Relaxed crystal structures

Cr3PdN (P-4m2), relaxed in r2SCAN:
{"group": "P-4m2", "cell": {"a": 3.943, "c": 4.037}, "sites": [["Cr", "1a", 0, 0, 0], ["Cr", "2g", 0, 0.5, 0.4733], ["Pd", "1b", 0.5, 0.5, 0], ["N", "1d", 0, 0, 0.5]]}

Cr3PdN (P-4m2), no spin, relaxed in r2SCAN:
{"group": "P-4m2", "cell": {"a": 3.802, "c": 3.815}, "sites": [["Cr", "1a", 0, 0, 0], ["Cr", "2g", 0, 0.5, 0.4795], ["Pd", "1b", 0.5, 0.5, 0], ["N", "1d", 0, 0, 0.5]]}
